Relaxed structures: Pbcn W2C(101) on P63/mmc InSe(0001)

2 cells of W2C(101) on 6 of InSe(0001), with [10-1] along [1-100]; the film is strained by −0.4% and −0.5% in the plane and +0.5% along its normal. The learned potential PET-MAD placed the film on the substrate, for up to three pairs of terminations. DFT then relaxed up to 6 Å on each side of the interface, with the rest of the substrate held and the rest of the film rigid, and the same atoms of each slab alone.

The interface (28 C, 36 In, 36 Se and 56 W atoms), relaxed in r2SCAN+rVV10:
156
Lattice="0 6.9726 0 -12.0769 0 0 0 0 50.4" pbc="T T F"
Se -12.07 2.33 7.38
Se -8.045 2.33 7.38
Se -4.019 2.33 7.38
Se -10.058 5.816 7.38
Se -6.032 5.816 7.38
Se -2.006 5.816 7.38
In -10.058 1.17 8.649
In -6.033 1.17 8.649
In -2.007 1.17 8.649
In -12.071 4.656 8.649
In -8.045 4.656 8.649
In -4.02 4.656 8.649
In -10.064 1.162 11.447
In -6.038 1.162 11.447
In -2.013 1.162 11.447
In -8.051 4.648 11.447
In -4.026 4.648 11.447
In 0 4.648 11.447
Se -8.051 2.324 12.715
Se -4.026 2.324 12.715
Se 0 2.324 12.715
Se -10.064 5.81 12.715
Se -6.038 5.81 12.715
Se -2.013 5.81 12.715
Se -10.064 1.162 15.844
Se -6.038 1.162 15.844
Se -2.013 1.162 15.844
Se -8.051 4.648 15.844
Se -4.026 4.648 15.844
Se 0 4.648 15.844
In -8.051 2.324 17.112
In -4.026 2.324 17.112
In 0 2.324 17.112
In -10.064 5.81 17.112
In -6.038 5.81 17.112
In -2.013 5.81 17.112
In -8.051 2.324 19.903
In -4.026 2.324 19.903
In 0 2.324 19.903
In -10.064 5.81 19.903
In -6.038 5.81 19.903
In -2.013 5.81 19.903
Se -10.064 1.162 21.17
Se -6.038 1.162 21.17
Se -2.013 1.162 21.17
Se -8.051 4.648 21.17
Se -4.026 4.648 21.17
Se 0 4.648 21.17
Se -8.051 2.324 24.299
Se -4.026 2.324 24.299
Se 0 2.324 24.299
Se -10.064 5.81 24.299
Se -6.038 5.81 24.299
Se -2.013 5.81 24.299
In -10.065 1.147 25.547
In -12.066 4.657 25.49
In -8.054 4.654 25.53
In -6.014 1.177 25.553
In -4.03 4.636 25.573
In -1.996 1.152 25.733
In -10.956 1.494 28.135
In -0.332 4.351 28.242
In -3.602 4.052 28.319
In -6.361 1.038 28.412
In -8.124 4.931 28.368
In -1.737 1.716 28.591
Se -8.58 2.409 29.21
Se -10.271 6.19 29.533
Se -2.269 5.969 29.595
Se -4.89 2.508 30.125
Se -6.172 5.852 30.066
Se -0.02 3.853 31.018
W -3.094 0.94 31.1
W -9.307 1.007 31.271
W -10.537 5.711 32.105
W -1.513 5.735 32.136
W -4.475 5.9 32.136
C -7.541 0.939 32.241
C -8.983 4.371 32.184
C -3.122 4.386 32.222
C -1.465 0.879 32.268
W -7.514 5.813 32.29
W -10.432 2.904 32.722
W -4.458 2.879 32.69
W -7.638 2.925 32.829
W -1.672 2.92 32.786
W -6.172 0.638 33.847
W -0.093 0.629 33.79
W -3.051 0.716 33.837
W -9.082 0.665 33.864
C -6.022 2.732 34.115
C -0.012 2.73 34.088
C -10.606 6.214 34.132
C -4.561 6.243 34.138
W -9.098 4.762 34.426
W -6.083 4.827 34.406
W -3.047 4.79 34.412
W -0.043 4.827 34.421
W -10.584 2.624 35.556
W -7.553 2.575 35.598
W -4.542 2.633 35.568
W -1.51 2.573 35.587
C -9.103 1.18 35.911
C -3.061 1.18 35.902
C -7.549 4.653 35.892
C -1.526 4.653 35.894
W -1.496 6.743 36.136
W -10.583 6.682 36.194
W -7.559 6.739 36.175
W -4.538 6.692 36.197
W -9.077 4.516 37.344
W -3.039 4.516 37.344
W -6.058 4.478 37.372
W -0.02 4.478 37.372
C -10.571 3.064 37.641
C -4.533 3.064 37.641
C -6.09 6.55 37.644
C -0.051 6.55 37.644
W -9.078 1.613 37.945
W -3.039 1.613 37.945
W -6.06 1.651 37.915
W -0.021 1.651 37.915
W -10.571 6.443 39.072
W -7.546 6.39 39.136
W -4.532 6.443 39.072
W -1.508 6.39 39.136
C -7.554 1.489 39.416
C -1.516 1.489 39.416
C -9.096 4.996 39.411
C -3.057 4.996 39.411
W -7.577 3.558 39.642
W -1.539 3.558 39.642
W -10.596 3.548 39.694
W -4.558 3.548 39.694
W -9.103 1.309 40.919
W -6.067 1.282 40.94
W -3.065 1.309 40.919
W -0.028 1.282 40.94
C -6.069 3.397 41.128
C -0.031 3.397 41.128
W -6.061 5.495 41.33
W -0.023 5.495 41.33
C -10.585 6.873 41.259
C -4.546 6.873 41.259
W -9.13 5.401 41.463
W -3.092 5.401 41.463
W -10.397 3.158 42.374
W -4.359 3.158 42.374
W -7.563 3.407 42.524
W -1.524 3.407 42.524
W -7.603 0.447 42.869
W -1.564 0.447 42.869
C -7.477 5.388 42.931
C -1.438 5.388 42.931
C -8.956 1.934 43.083
C -2.918 1.934 43.083

The strained slab of Pbcn W2C(101) alone (28 C and 56 W atoms), relaxed in r2SCAN+rVV10:
84
Lattice="0 6.9726 0 -12.0769 0 0 0 0 25.6" pbc="T T F"
W -9.448 0.989 6.915
W -3.409 0.989 6.915
C -9.036 4.371 7.597
C -2.998 4.371 7.597
C -7.582 0.953 7.717
C -1.543 0.953 7.717
W -10.52 5.784 7.747
W -4.481 5.784 7.747
W -7.546 5.808 7.884
W -1.508 5.808 7.884
W -10.407 2.961 8.382
W -7.671 2.969 8.356
W -4.369 2.961 8.382
W -1.633 2.969 8.356
W -6.138 0.699 9.311
W -0.099 0.699 9.311
W -9.105 0.742 9.414
W -3.067 0.742 9.414
C -6.05 2.779 9.676
C -0.011 2.779 9.676
C -10.611 6.256 9.723
C -4.573 6.256 9.723
W -6.133 4.873 9.941
W -0.095 4.873 9.941
W -9.1 4.802 10.018
W -3.062 4.802 10.018
W -10.604 2.647 11.144
W -4.566 2.647 11.144
W -7.55 2.623 11.175
W -1.512 2.623 11.175
C -9.1 1.222 11.486
C -3.062 1.222 11.486
C -7.552 4.7 11.459
C -1.514 4.7 11.459
W -7.538 6.785 11.745
W -1.5 6.785 11.745
W -10.593 6.737 11.766
W -4.554 6.737 11.766
W -6.053 4.517 12.949
W -0.015 4.517 12.949
W -9.072 4.554 12.921
W -3.034 4.554 12.921
C -10.566 3.103 13.217
C -4.527 3.103 13.217
C -6.084 6.589 13.22
C -0.046 6.589 13.22
W -9.072 1.653 13.522
W -6.054 1.69 13.492
W -3.034 1.653 13.522
W -0.016 1.69 13.492
W -10.565 6.482 14.649
W -4.527 6.482 14.649
W -7.541 6.429 14.713
W -1.503 6.429 14.713
C -7.549 1.528 14.993
C -1.51 1.528 14.993
C -9.09 5.035 14.987
C -3.052 5.035 14.987
W -7.572 3.597 15.219
W -1.533 3.597 15.219
W -10.591 3.587 15.27
W -4.553 3.587 15.27
W -9.098 1.348 16.495
W -6.061 1.321 16.517
W -3.059 1.348 16.495
W -0.023 1.321 16.517
C -6.064 3.436 16.704
C -0.025 3.436 16.704
C -10.579 6.912 16.835
C -4.541 6.912 16.835
W -6.056 5.534 16.906
W -0.018 5.534 16.906
W -9.125 5.44 17.039
W -3.086 5.44 17.039
W -10.392 3.197 17.951
W -4.353 3.197 17.951
W -7.558 3.446 18.1
W -1.519 3.446 18.1
W -7.598 0.486 18.445
W -1.559 0.486 18.445
C -7.471 5.427 18.507
C -1.433 5.427 18.507
C -8.951 1.973 18.659
C -2.913 1.973 18.659

The interface (28 C, 36 In, 36 Se and 56 W atoms), relaxed in r2SCAN+rVV10:
156
Lattice="0 6.9726 0 -12.0769 0 0 0 0 50.4" pbc="T T F"
Se -12.07 2.33 7.45
Se -8.045 2.33 7.45
Se -4.019 2.33 7.45
Se -10.058 5.816 7.45
Se -6.032 5.816 7.45
Se -2.006 5.816 7.45
In -10.058 1.17 8.72
In -6.033 1.17 8.72
In -2.007 1.17 8.72
In -12.071 4.656 8.72
In -8.045 4.656 8.72
In -4.02 4.656 8.72
In -10.064 1.162 11.518
In -6.038 1.162 11.518
In -2.013 1.162 11.518
In -8.051 4.648 11.518
In -4.026 4.648 11.518
In 0 4.648 11.518
Se -8.051 2.324 12.785
Se -4.026 2.324 12.785
Se 0 2.324 12.785
Se -10.064 5.81 12.785
Se -6.038 5.81 12.785
Se -2.013 5.81 12.785
Se -10.064 1.162 15.914
Se -6.038 1.162 15.914
Se -2.013 1.162 15.914
Se -8.051 4.648 15.914
Se -4.026 4.648 15.914
Se 0 4.648 15.914
In -8.051 2.324 17.182
In -4.026 2.324 17.182
In 0 2.324 17.182
In -10.064 5.81 17.182
In -6.038 5.81 17.182
In -2.013 5.81 17.182
In -8.051 2.324 19.973
In -4.026 2.324 19.973
In 0 2.324 19.973
In -10.064 5.81 19.973
In -6.038 5.81 19.973
In -2.013 5.81 19.973
Se -10.064 1.162 21.241
Se -6.038 1.162 21.241
Se -2.013 1.162 21.241
Se -8.051 4.648 21.241
Se -4.026 4.648 21.241
Se 0 4.648 21.241
Se -8.051 2.324 24.37
Se -4.026 2.324 24.37
Se 0 2.324 24.37
Se -10.064 5.81 24.37
Se -6.038 5.81 24.37
Se -2.013 5.81 24.37
In -2.028 1.137 25.511
In -6.024 1.149 25.603
In -10.074 1.164 25.595
In -8.042 4.665 25.607
In -0.009 4.634 25.715
In -4.051 4.666 25.801
In -1.595 1.167 28.221
In -5.927 0.957 28.446
In -10.184 1.168 28.416
In -7.909 4.691 28.437
In -0.406 5.385 28.42
In -3.418 4.908 28.655
Se -3.844 2.344 29.423
Se -12.008 2.845 29.528
Se -7.927 2.329 29.815
Se -9.836 5.899 29.769
Se -5.907 5.676 29.879
Se -1.813 0.184 30.841
C -10.834 0.749 31.956
C -4.892 0.733 31.998
W -6.469 2.016 32.02
W -0.334 2.023 31.984
W -3.388 2.206 32.018
W -9.353 2.207 32.098
C -9.38 4.184 32.13
C -3.361 4.223 32.089
W -9.498 6.172 32.424
W -3.491 6.201 32.547
W -6.319 6.285 32.541
W -0.2 6.294 32.66
W -4.987 4.085 33.534
W -1.921 4.012 33.635
W -10.987 4.087 33.555
W -7.954 4.028 33.677
C -0.361 2.594 33.919
C -7.956 6.1 33.853
C -1.907 6.095 33.895
C -6.406 2.579 33.952
W -10.935 1.139 34.201
W -4.876 1.133 34.209
W -7.963 1.174 34.169
W -1.903 1.197 34.217
W -6.41 5.96 35.346
W -9.393 5.908 35.411
W -3.379 5.903 35.39
W -0.381 5.934 35.352
C -10.951 4.497 35.627
C -4.933 4.494 35.61
C -9.412 1.013 35.677
C -3.373 1.013 35.685
W -3.365 3.107 35.942
W -6.383 3.033 35.979
W -0.352 3.035 35.968
W -9.415 3.101 35.956
W -7.917 0.835 37.147
W -1.878 0.835 37.147
W -10.936 0.873 37.118
W -4.897 0.873 37.118
C -7.948 2.907 37.418
C -1.91 2.907 37.418
C -6.391 6.394 37.415
C -0.352 6.394 37.415
W -10.936 4.943 37.719
W -4.897 4.943 37.719
W -7.918 4.981 37.689
W -1.879 4.981 37.689
W -9.417 2.737 38.913
W -3.378 2.737 38.913
W -6.404 2.796 38.868
W -0.365 2.796 38.868
C -9.41 4.823 39.145
C -3.372 4.823 39.145
C -10.96 1.354 39.212
C -4.922 1.354 39.212
W -9.427 6.903 39.432
W -3.389 6.903 39.432
W -6.398 6.867 39.472
W -0.359 6.867 39.472
W -10.907 4.708 40.636
W -4.869 4.708 40.636
W -7.957 4.657 40.672
W -1.918 4.657 40.672
C -6.383 3.249 40.913
C -0.345 3.249 40.913
C -7.937 6.733 40.93
C -1.899 6.733 40.93
W -7.921 1.814 41.174
W -1.883 1.814 41.174
W -10.97 1.758 41.309
W -4.932 1.758 41.309
W -6.253 6.477 42.188
W -0.214 6.477 42.188
W -9.518 6.658 42.301
W -3.48 6.658 42.301
C -9.377 1.677 42.745
C -3.339 1.677 42.745
W -9.319 3.688 42.741
W -3.28 3.688 42.741
W -6.432 3.891 42.812
W -0.393 3.891 42.812
C -10.82 5.155 42.966
C -4.782 5.155 42.966

The strained slab of Pbcn W2C(101) alone (28 C and 56 W atoms), relaxed in r2SCAN+rVV10:
84
Lattice="0 6.9726 0 -12.0769 0 0 0 0 25.6" pbc="T T F"
C -10.82 0.709 7.16
C -4.782 0.709 7.16
W -6.429 1.948 7.43
W -0.391 1.948 7.43
C -9.377 4.238 7.442
C -3.339 4.238 7.442
W -9.391 2.219 7.529
W -3.352 2.219 7.529
W -9.521 6.201 7.899
W -3.482 6.201 7.899
W -6.233 6.358 8.052
W -0.195 6.358 8.052
W -11.009 4.103 8.924
W -4.97 4.103 8.924
W -7.946 4.072 9.015
W -1.907 4.072 9.015
C -6.409 2.617 9.315
C -0.371 2.617 9.315
C -7.942 6.135 9.266
C -1.903 6.135 9.266
W -10.933 1.146 9.557
W -4.895 1.146 9.557
W -7.982 1.228 9.566
W -1.944 1.228 9.567
W -6.425 5.962 10.741
W -0.387 5.962 10.741
W -9.422 5.942 10.764
W -3.384 5.942 10.764
C -10.965 4.522 10.994
C -4.926 4.522 10.994
C -9.425 1.049 11.064
C -3.387 1.049 11.064
W -9.424 3.138 11.344
W -3.385 3.138 11.344
W -6.394 3.064 11.352
W -0.355 3.064 11.352
W -10.942 0.902 12.501
W -7.923 0.864 12.529
W -4.904 0.902 12.501
W -1.885 0.864 12.529
C -7.955 2.936 12.8
C -1.916 2.936 12.8
C -6.398 6.423 12.797
C -0.359 6.423 12.797
W -10.943 4.972 13.102
W -7.925 5.01 13.072
W -4.904 4.972 13.102
W -1.886 5.01 13.072
W -9.424 2.765 14.296
W -6.41 2.824 14.25
W -3.385 2.765 14.296
W -0.372 2.824 14.25
C -9.417 4.852 14.527
C -3.378 4.852 14.527
C -10.967 1.383 14.594
C -4.928 1.383 14.594
W -9.434 6.932 14.815
W -3.396 6.932 14.815
W -6.405 6.896 14.854
W -0.366 6.896 14.854
W -10.914 4.737 16.018
W -4.875 4.737 16.018
W -7.963 4.686 16.055
W -1.925 4.686 16.055
C -6.39 3.278 16.296
C -0.351 3.278 16.296
C -7.944 6.762 16.313
C -1.906 6.762 16.313
W -7.928 1.843 16.557
W -1.89 1.843 16.557
W -10.977 1.786 16.691
W -4.939 1.786 16.691
W -6.26 6.506 17.571
W -0.221 6.506 17.571
W -9.525 6.687 17.683
W -3.487 6.687 17.683
C -9.384 1.706 18.128
C -3.346 1.706 18.128
W -9.325 3.716 18.123
W -3.287 3.716 18.123
W -6.438 3.92 18.195
W -0.4 3.92 18.195
C -10.827 5.184 18.348
C -4.789 5.184 18.348

The interface (28 C, 36 In, 36 Se and 56 W atoms), relaxed in r2SCAN+rVV10:
156
Lattice="0 6.9726 0 -12.0769 0 0 0 0 50.4" pbc="T T F"
Se -12.07 2.33 7.164
Se -8.045 2.33 7.164
Se -4.019 2.33 7.164
Se -10.058 5.816 7.164
Se -6.032 5.816 7.164
Se -2.006 5.816 7.164
In -10.058 1.17 8.434
In -6.033 1.17 8.434
In -2.007 1.17 8.434
In -12.071 4.656 8.434
In -8.045 4.656 8.434
In -4.02 4.656 8.434
In -10.064 1.162 11.232
In -6.038 1.162 11.232
In -2.013 1.162 11.232
In -8.051 4.648 11.232
In -4.026 4.648 11.232
In 0 4.648 11.232
Se -8.051 2.324 12.499
Se -4.026 2.324 12.499
Se 0 2.324 12.499
Se -10.064 5.81 12.499
Se -6.038 5.81 12.499
Se -2.013 5.81 12.499
Se -10.064 1.162 15.628
Se -6.038 1.162 15.628
Se -2.013 1.162 15.628
Se -8.051 4.648 15.628
Se -4.026 4.648 15.628
Se 0 4.648 15.628
In -8.051 2.324 16.896
In -4.026 2.324 16.896
In 0 2.324 16.896
In -10.064 5.81 16.896
In -6.038 5.81 16.896
In -2.013 5.81 16.896
In -8.051 2.324 19.687
In -4.026 2.324 19.687
In 0 2.324 19.687
In -10.064 5.81 19.687
In -6.038 5.81 19.687
In -2.013 5.81 19.687
Se -10.064 1.162 20.955
Se -6.038 1.162 20.955
Se -2.013 1.162 20.955
Se -8.051 4.648 20.955
Se -4.026 4.648 20.955
Se 0 4.648 20.955
Se -8.051 2.324 24.084
Se -4.026 2.324 24.084
Se 0 2.324 24.084
Se -10.064 5.81 24.084
Se -6.038 5.81 24.084
Se -2.013 5.81 24.084
In -10.045 1.162 25.344
In -2.023 1.167 25.317
In -12.057 4.655 25.279
In -6.022 1.171 25.384
In -8.072 4.616 25.414
In -4.069 4.651 25.373
In -11.999 4.779 28.035
In -2.092 1.149 28.099
In -7.913 5.373 28.132
In -6.228 0.84 28.153
In -10.028 1.383 28.202
In -4.12 4.397 28.243
Se -7.895 2.722 29.131
Se -1.966 5.773 29.316
Se -4.141 2.063 29.442
Se -0.135 2.499 29.379
Se -10.21 6.041 29.54
Se -5.604 5.687 30.115
C -2.872 4.037 31.612
C -8.949 4.103 31.648
C -7.454 0.551 31.707
W -7.589 2.56 31.74
W -1.43 2.637 31.709
C -1.379 0.634 31.751
W -1.447 5.592 32.006
W -10.377 5.412 32.104
W -7.448 5.525 32.07
W -4.239 5.391 32.206
W -9.061 0.592 33.165
W -3.014 0.637 33.162
W -12.018 0.692 33.276
W -5.995 0.719 33.267
C -10.502 2.08 33.408
C -4.455 2.085 33.401
C -12.024 5.556 33.411
C -5.948 5.566 33.445
W -12.015 3.478 33.684
W -9.038 3.506 33.721
W -5.966 3.464 33.721
W -2.978 3.502 33.737
W -10.53 5.716 34.916
W -7.46 5.745 34.934
W -4.483 5.724 34.934
W -1.407 5.759 34.938
C -9.005 0.18 35.205
C -2.954 0.188 35.193
C -7.463 3.658 35.186
C -1.412 3.669 35.186
W -10.458 1.641 35.548
W -7.438 1.587 35.474
W -1.394 1.588 35.482
W -4.414 1.645 35.555
W -8.994 3.812 36.66
W -2.961 3.805 36.659
W -12.025 3.857 36.698
W -5.989 3.852 36.695
C -12.036 1.78 36.979
C -5.997 1.78 36.979
C -10.479 5.266 36.976
C -4.44 5.266 36.976
W -12.006 6.679 37.25
W -8.985 6.716 37.281
W -5.967 6.679 37.25
W -2.946 6.716 37.281
W -10.497 1.886 38.426
W -4.458 1.886 38.426
W -7.466 1.945 38.47
W -1.427 1.945 38.47
C -9.012 3.354 38.708
C -2.974 3.354 38.708
C -7.459 6.83 38.721
C -1.421 6.83 38.721
W -7.457 4.749 39.018
W -1.419 4.749 39.018
W -10.486 4.799 39.053
W -4.447 4.799 39.053
W -8.99 6.938 40.178
W -2.952 6.938 40.178
W -12.064 0.009 40.251
W -6.026 0.009 40.251
C -10.515 1.409 40.476
C -4.477 1.409 40.476
C -11.99 4.898 40.536
C -5.952 4.898 40.536
W -6.045 2.829 40.814
W -0.006 2.829 40.814
W -8.995 2.852 40.761
W -2.957 2.852 40.761
W -7.581 5.064 41.848
W -1.543 5.064 41.848
W -10.33 5.08 41.874
W -4.291 5.08 41.874
W -7.384 0.952 42.357
W -1.345 0.952 42.357
C -7.43 3.047 42.413
C -1.392 3.047 42.413
W -10.455 0.949 42.45
W -4.416 0.949 42.45
C -8.943 6.533 42.463
C -2.905 6.533 42.463
W -9.265 3.115 43.259
W -3.227 3.115 43.259

The strained slab of Pbcn W2C(101) alone (28 C and 56 W atoms), relaxed in r2SCAN+rVV10:
84
Lattice="0 6.9726 0 -12.0769 0 0 0 0 25.6" pbc="T T F"
C -8.908 4.108 6.91
C -2.87 4.108 6.91
C -7.446 0.59 7.135
C -1.407 0.59 7.135
W -7.549 2.619 7.185
W -1.511 2.619 7.185
W -7.504 5.546 7.538
W -1.465 5.546 7.537
W -10.369 5.34 7.632
W -4.331 5.34 7.632
W -9.079 0.594 8.576
W -3.04 0.594 8.576
W -12.016 0.666 8.637
W -5.977 0.666 8.637
C -10.508 2.06 8.802
C -4.47 2.06 8.802
C -12.034 5.543 8.896
C -5.995 5.543 8.896
W -12.016 3.45 9.102
W -5.978 3.45 9.101
W -9.03 3.478 9.068
W -2.992 3.478 9.068
W -10.546 5.72 10.339
W -4.507 5.72 10.339
W -7.488 5.726 10.35
W -1.45 5.726 10.35
C -9.018 0.177 10.608
C -2.98 0.177 10.608
C -7.486 3.641 10.588
C -1.448 3.641 10.588
W -7.455 1.578 10.886
W -1.416 1.578 10.886
W -10.481 1.63 10.951
W -4.443 1.63 10.951
W -12.048 3.839 12.106
W -9.025 3.783 12.058
W -6.009 3.839 12.106
W -2.986 3.783 12.058
C -12.058 1.763 12.384
C -6.019 1.763 12.384
C -10.501 5.248 12.381
C -4.462 5.248 12.381
W -12.028 6.662 12.656
W -9.007 6.699 12.686
W -5.989 6.662 12.656
W -2.969 6.699 12.686
W -10.519 1.869 13.832
W -4.481 1.869 13.832
W -7.488 1.928 13.876
W -1.45 1.928 13.876
C -9.034 3.337 14.114
C -2.996 3.337 14.114
C -7.481 6.813 14.127
C -1.443 6.813 14.127
W -7.48 4.732 14.423
W -1.441 4.732 14.423
W -10.508 4.782 14.459
W -4.47 4.782 14.459
W -9.012 6.921 15.583
W -2.974 6.921 15.583
W -6.048 6.964 15.656
W -0.01 6.964 15.656
C -10.537 1.392 15.881
C -4.499 1.392 15.881
C -12.012 4.881 15.942
C -5.974 4.881 15.942
W -9.017 2.835 16.166
W -6.067 2.812 16.219
W -2.979 2.835 16.166
W -0.028 2.812 16.219
W -7.603 5.046 17.254
W -1.565 5.046 17.254
W -10.352 5.063 17.279
W -4.313 5.063 17.279
W -7.406 0.935 17.762
W -1.367 0.935 17.762
C -7.452 3.03 17.819
C -1.414 3.03 17.819
W -10.477 0.932 17.856
W -4.438 0.932 17.856
C -8.965 6.516 17.868
C -2.927 6.516 17.868
W -9.287 3.098 18.664
W -3.249 3.098 18.664
